Relaxed structures from a DFT study of these cases:
- (cyclopentadienyl)tris(dimethylamido)hafnium adsorbed on a full inhibitor layer of 1,3-dimethylimidazol-2-ylidene (bound by IMe → C5H7N2* + ½ H2; 3.4 per nm²) on bare Cu(111)
- the reaction HfCp(NMe2)3 → C11H22HfN3* + H* (by C-H scission; HfCp(NMe2)3 = (cyclopentadienyl)tris(dimethylamido)hafnium) at a full inhibitor layer of 1,3-dimethylimidazol-2-ylidene (bound by IMe → C5H7N2* + ½ H2; 3.4 per nm²) on bare Cu(111)
- the reaction HfCp(NMe2)3 → Hf(C5H5)(NMe2)2* + NMe2* (HfCp(NMe2)3 = (cyclopentadienyl)tris(dimethylamido)hafnium) at a full inhibitor layer of 1,3-dimethylimidazol-2-ylidene (bound by IMe → C5H7N2* + ½ H2; 3.4 per nm²) on bare Cu(111)
- (cyclopentadienyl)tris(dimethylamido)hafnium adsorbed on a full inhibitor layer of 1,3-dimethylimidazol-2-ylidene (bound by IMe → C5H7N2* + ½ H2; 3.4 per nm²), less one molecule per cell, on bare Cu(111)
- the reaction HfCp(NMe2)3 → C11H22HfN3* + H* (by C-H scission; HfCp(NMe2)3 = (cyclopentadienyl)tris(dimethylamido)hafnium) at a full inhibitor layer of 1,3-dimethylimidazol-2-ylidene (bound by IMe → C5H7N2* + ½ H2; 3.4 per nm²), less one molecule per cell, on bare Cu(111)
- the reaction HfCp(NMe2)3 → Hf(C5H5)(NMe2)2* + NMe2* (HfCp(NMe2)3 = (cyclopentadienyl)tris(dimethylamido)hafnium) at a full inhibitor layer of 1,3-dimethylimidazol-2-ylidene (bound by IMe → C5H7N2* + ½ H2; 3.4 per nm²), less one molecule per cell, on bare Cu(111)

They can include metastable forms and reference structures, such as a clean host or a free molecule. Learned potentials proposed many of the starting structures, and made any amorphous part.

A slab (C31Cu108H51HfN11, net moment 1 μB), relaxed in r2SCAN+rVV10 with the first 54 atoms held:
202
Lattice="13.0813 0 0 -6.5407 11.3288 0 0 0 30" pbc="T T F"
Cu 2.907 0 6
Cu 7.267 0 6
Cu 11.628 0 6
Cu 0.727 1.259 6
Cu 5.087 1.259 6
Cu 9.448 1.259 6
Cu -1.454 2.518 6
Cu 2.907 2.518 6
Cu 7.267 2.518 6
Cu 0.727 3.776 6
Cu 5.087 3.776 6
Cu 9.448 3.776 6
Cu -1.454 5.035 6
Cu 2.907 5.035 6
Cu 7.267 5.035 6
Cu -3.634 6.294 6
Cu 0.727 6.294 6
Cu 5.087 6.294 6
Cu -1.454 7.553 6
Cu 2.907 7.553 6
Cu 7.267 7.553 6
Cu -3.634 8.811 6
Cu 0.727 8.811 6
Cu 5.087 8.811 6
Cu -5.814 10.07 6
Cu -1.453 10.07 6
Cu 2.907 10.07 6
Cu 1.454 0 8.056
Cu 5.814 0 8.056
Cu 10.174 0 8.056
Cu -0.727 1.259 8.056
Cu 3.634 1.259 8.056
Cu 7.994 1.259 8.056
Cu 1.454 2.518 8.056
Cu 5.814 2.518 8.056
Cu 10.174 2.518 8.056
Cu -0.727 3.776 8.056
Cu 3.634 3.776 8.056
Cu 7.994 3.776 8.056
Cu -2.907 5.035 8.056
Cu 1.454 5.035 8.056
Cu 5.814 5.035 8.056
Cu -0.727 6.294 8.056
Cu 3.634 6.294 8.056
Cu 7.994 6.294 8.056
Cu -2.907 7.553 8.056
Cu 1.454 7.553 8.056
Cu 5.814 7.553 8.056
Cu -5.087 8.811 8.056
Cu -0.727 8.811 8.056
Cu 3.634 8.811 8.056
Cu -2.907 10.07 8.056
Cu 1.454 10.07 8.056
Cu 5.814 10.07 8.056
Cu 0.016 0.01 10.113
Cu 6.538 1.246 10.093
Cu 10.907 1.239 10.074
Cu 0.022 2.506 10.143
Cu 4.329 2.513 10.112
Cu 8.696 2.499 10.076
Cu -2.169 3.757 10.07
Cu 6.522 3.759 10.051
Cu 0.012 5.012 10.076
Cu 4.35 5.007 10.099
Cu 8.711 5.039 10.126
Cu -2.205 6.268 10.106
Cu 2.183 6.263 10.096
Cu 6.53 6.264 10.101
Cu 4.344 7.53 10.076
Cu -0.004 7.571 10.104
Cu -2.201 8.799 10.094
Cu 2.134 8.8 10.126
Cu 6.537 8.791 10.069
Cu -4.36 10.029 10.101
Cu 4.35 10.057 10.073
Cu -2.198 11.311 10.072
Cu 2.155 11.31 10.093
Cu 2.153 1.282 10.197
Cu 2.175 3.762 10.219
Cu -4.337 7.53 10.17
Cu 0.012 10.064 10.154
Cu 5.075 1.199 12.06
Cu 9.46 1.241 12.087
Cu 7.268 2.548 12.122
Cu 11.595 2.466 12.099
Cu 5.117 3.741 12.133
Cu 9.475 3.708 12.059
Cu -1.461 5.003 12.078
Cu 0.724 6.309 12.054
Cu 5.073 6.315 12.118
Cu -1.47 7.515 12.06
Cu 7.236 7.518 12.108
Cu 2.888 7.583 12.1
Cu 5.072 8.798 12.094
Cu 7.251 10.007 12.068
Cu -1.471 10.053 12.088
Cu 2.913 10.053 12.107
Cu -3.649 11.282 12.087
Cu 5.048 11.287 12.1
Cu 7.291 0.074 12.227
Cu 0.676 3.802 12.232
Cu 7.235 5.012 12.159
Cu 2.948 5.088 12.209
Cu 0.674 1.187 12.346
Cu 9.434 6.185 12.328
Cu -3.631 8.785 12.295
Cu 2.952 2.468 12.355
Cu 0.696 8.819 12.377
H 6.536 3.769 13.135
C 3.526 5.249 14.11
H 3.989 0.067 14.247
C 7.444 0.333 14.203
C 0.244 1.444 14.245
C 3.496 2.746 14.229
C 0.27 3.944 14.178
C -3.608 6.263 14.275
C -3.337 8.751 14.274
C 0.404 9.21 14.28
H 9.998 3.542 14.364
H -0.624 4.522 14.441
H 4.411 5.848 14.355
H -0.96 6.794 14.382
H 7.231 10.102 14.404
H 8.466 0.589 14.506
H 5.663 7.787 14.55
H -2.336 9.109 14.537
H 6.785 1.123 14.581
H 1.127 4.447 14.631
H 2.684 5.758 14.594
N 0.132 2.658 14.846
H 8.284 3.643 14.8
N 3.699 3.969 14.788
H 0.714 6.461 14.829
H -4.047 9.426 14.751
H 5.513 10.171 14.758
N -3.502 7.452 14.923
N 0.534 10.424 14.885
H 3.04 7.735 14.955
C 9.294 3.904 15.123
C -0.199 6.964 15.149
H 3.857 9.273 15.127
C 6.497 10.456 15.132
C 3.607 0.445 15.203
H 2.554 0.179 15.288
N 0.045 0.559 15.27
N 3.766 1.878 15.251
N 9.431 5.338 15.284
N 0.046 8.376 15.303
C 5.667 7.463 15.588
C 3.504 8.403 15.691
H 6.528 6.933 15.968
H -2.365 11.32 16.014
H 9.521 3.422 16.074
C 4.089 3.87 16.103
H -0.541 6.553 16.098
H 6.676 9.983 16.098
C -0.132 2.535 16.191
C 0.27 10.342 16.234
C -3.487 7.28 16.288
C 4.128 2.548 16.399
N 4.607 7.735 16.399
H 2.74 8.743 16.392
C -0.192 1.209 16.461
C 9.5 5.947 16.519
C -0.042 9.048 16.5
H 4.285 4.745 16.703
H -0.242 3.396 16.827
H 0.333 11.204 16.875
H 1.874 6.838 17.008
H -3.396 8.113 16.965
H 1.716 5.08 17.081
H 4.369 2.028 17.311
H -0.378 0.674 17.377
H 9.467 5.385 17.437
H -0.307 8.551 17.418
H 6.872 5.697 17.681
C 1.745 5.996 17.693
H 4.586 10.231 17.858
H 2.967 10.929 17.938
H 7.216 8.32 18.116
H 0.758 6.11 18.171
Hf 4.247 7.38 18.436
C 6.525 6.247 18.543
C 3.715 10.356 18.509
N 2.803 5.954 18.685
C 6.707 7.634 18.778
N 3.196 9.066 18.913
H 2.691 3.874 19.055
H 1.238 9.773 19.246
H 4.017 10.975 19.37
C 2.598 4.839 19.58
C 5.783 5.716 19.616
H 5.471 4.687 19.714
C 2.03 9.199 19.754
H 1.588 4.868 20.017
C 6.075 7.955 20.002
H 1.629 8.215 20.006
H 3.312 4.855 20.403
C 5.492 6.769 20.516
H 6.022 8.934 20.456
H 2.253 9.729 20.694
H 4.923 6.689 21.431

A slab (C20Cu108H28N8), relaxed in r2SCAN+rVV10 with the first 54 atoms held:
164
Lattice="13.0813 0 0 -6.5407 11.3288 0 0 0 25" pbc="T T F"
Cu 2.907 0 6
Cu 7.267 0 6
Cu 11.628 0 6
Cu 0.727 1.259 6
Cu 5.087 1.259 6
Cu 9.448 1.259 6
Cu -1.454 2.518 6
Cu 2.907 2.518 6
Cu 7.267 2.518 6
Cu 0.727 3.776 6
Cu 5.087 3.776 6
Cu 9.448 3.776 6
Cu -1.454 5.035 6
Cu 2.907 5.035 6
Cu 7.267 5.035 6
Cu -3.634 6.294 6
Cu 0.727 6.294 6
Cu 5.087 6.294 6
Cu -1.454 7.553 6
Cu 2.907 7.553 6
Cu 7.267 7.553 6
Cu -3.634 8.811 6
Cu 0.727 8.811 6
Cu 5.087 8.811 6
Cu -5.814 10.07 6
Cu -1.453 10.07 6
Cu 2.907 10.07 6
Cu 1.454 0 8.056
Cu 5.814 0 8.056
Cu 10.174 0 8.056
Cu -0.727 1.259 8.056
Cu 3.634 1.259 8.056
Cu 7.994 1.259 8.056
Cu 1.454 2.518 8.056
Cu 5.814 2.518 8.056
Cu 10.174 2.518 8.056
Cu -0.727 3.776 8.056
Cu 3.634 3.776 8.056
Cu 7.994 3.776 8.056
Cu -2.907 5.035 8.056
Cu 1.454 5.035 8.056
Cu 5.814 5.035 8.056
Cu -0.727 6.294 8.056
Cu 3.634 6.294 8.056
Cu 7.994 6.294 8.056
Cu -2.907 7.553 8.056
Cu 1.454 7.553 8.056
Cu 5.814 7.553 8.056
Cu -5.087 8.811 8.056
Cu -0.727 8.811 8.056
Cu 3.634 8.811 8.056
Cu -2.907 10.07 8.056
Cu 1.454 10.07 8.056
Cu 5.814 10.07 8.056
Cu 0.015 0.005 10.105
Cu 6.537 1.234 10.081
Cu 10.907 1.236 10.076
Cu 0.018 2.503 10.145
Cu 4.322 2.507 10.1
Cu 8.709 2.495 10.063
Cu 6.525 3.761 10.072
Cu 10.908 3.757 10.075
Cu 0.009 5.004 10.081
Cu 4.342 5.016 10.09
Cu 8.727 5.047 10.108
Cu -2.201 6.273 10.109
Cu 2.181 6.266 10.094
Cu 6.528 6.275 10.092
Cu 4.346 7.526 10.082
Cu -0.005 7.57 10.106
Cu -2.197 8.801 10.096
Cu 2.138 8.796 10.122
Cu 6.539 8.788 10.07
Cu -4.353 10.035 10.098
Cu 4.354 10.053 10.076
Cu -2.191 11.316 10.078
Cu 2.154 11.309 10.097
Cu 2.152 1.286 10.197
Cu 2.173 3.769 10.232
Cu -4.337 7.535 10.176
Cu 0.013 10.06 10.158
Cu 0.714 6.292 12.047
Cu 5.088 1.227 12.076
Cu 9.454 1.239 12.09
Cu 7.267 2.536 12.075
Cu 11.582 2.469 12.101
Cu 5.119 3.746 12.09
Cu 9.442 3.713 12.064
Cu -1.47 5 12.085
Cu 7.245 5.007 12.104
Cu 5.096 6.288 12.137
Cu -1.467 7.517 12.073
Cu 7.238 7.511 12.121
Cu 2.897 7.582 12.098
Cu 5.076 8.786 12.103
Cu 7.26 9.998 12.055
Cu -1.471 10.062 12.094
Cu 2.913 10.051 12.11
Cu -3.637 11.299 12.083
Cu 5.048 11.284 12.097
Cu 7.278 0.062 12.229
Cu 2.945 5.11 12.221
Cu 0.676 1.164 12.324
Cu 0.668 3.778 12.257
Cu 9.431 6.193 12.33
Cu -3.619 8.799 12.296
Cu 2.964 2.502 12.352
Cu 0.703 8.801 12.366
C 3.555 5.362 14.117
C 7.361 0.294 14.206
C 0.204 1.318 14.224
C 3.423 2.853 14.232
C 0.251 3.828 14.208
H 4.511 5.867 14.315
C -3.592 6.299 14.272
H 0.644 6.509 14.345
C -3.277 8.784 14.271
C 0.473 9.142 14.285
H 7.123 9.962 14.3
H 2.739 0.278 14.417
H 8.366 0.602 14.519
H 10.031 3.517 14.521
H -0.645 4.4 14.476
H -2.276 9.145 14.532
H 6.662 1.05 14.58
H 8.277 3.755 14.581
H 2.794 5.973 14.617
H 1.105 4.325 14.676
H -3.99 9.458 14.749
N 0.106 2.522 14.849
N 3.611 4.074 14.809
H 5.427 10.004 14.78
H 4.436 0.113 14.896
N -3.443 7.484 14.92
N 0.512 10.365 14.883
H -0.991 6.591 15.017
C 9.214 3.951 15.109
C 6.436 10.302 15.08
N -0.011 0.41 15.227
C 3.473 0.542 15.182
C 0.053 6.856 15.197
N 3.55 1.981 15.278
N 9.407 5.376 15.279
N 0.217 8.284 15.318
H 6.701 9.828 16.026
H 3.161 0.138 16.146
H 9.191 3.481 16.092
H 0.408 6.372 16.108
C -0.168 2.371 16.188
C 3.842 3.961 16.161
C 0.277 10.268 16.236
C -3.436 7.309 16.286
C -0.247 1.04 16.428
C 3.807 2.64 16.459
C 9.497 5.981 16.514
C 0.083 8.956 16.512
H -0.269 3.218 16.844
H 4.004 4.825 16.78
H 0.286 11.136 16.874
H -3.317 8.137 16.963
H 12.632 0.489 17.331
H 3.927 2.115 17.391
H 9.439 5.42 17.431
H -0.13 8.443 17.435
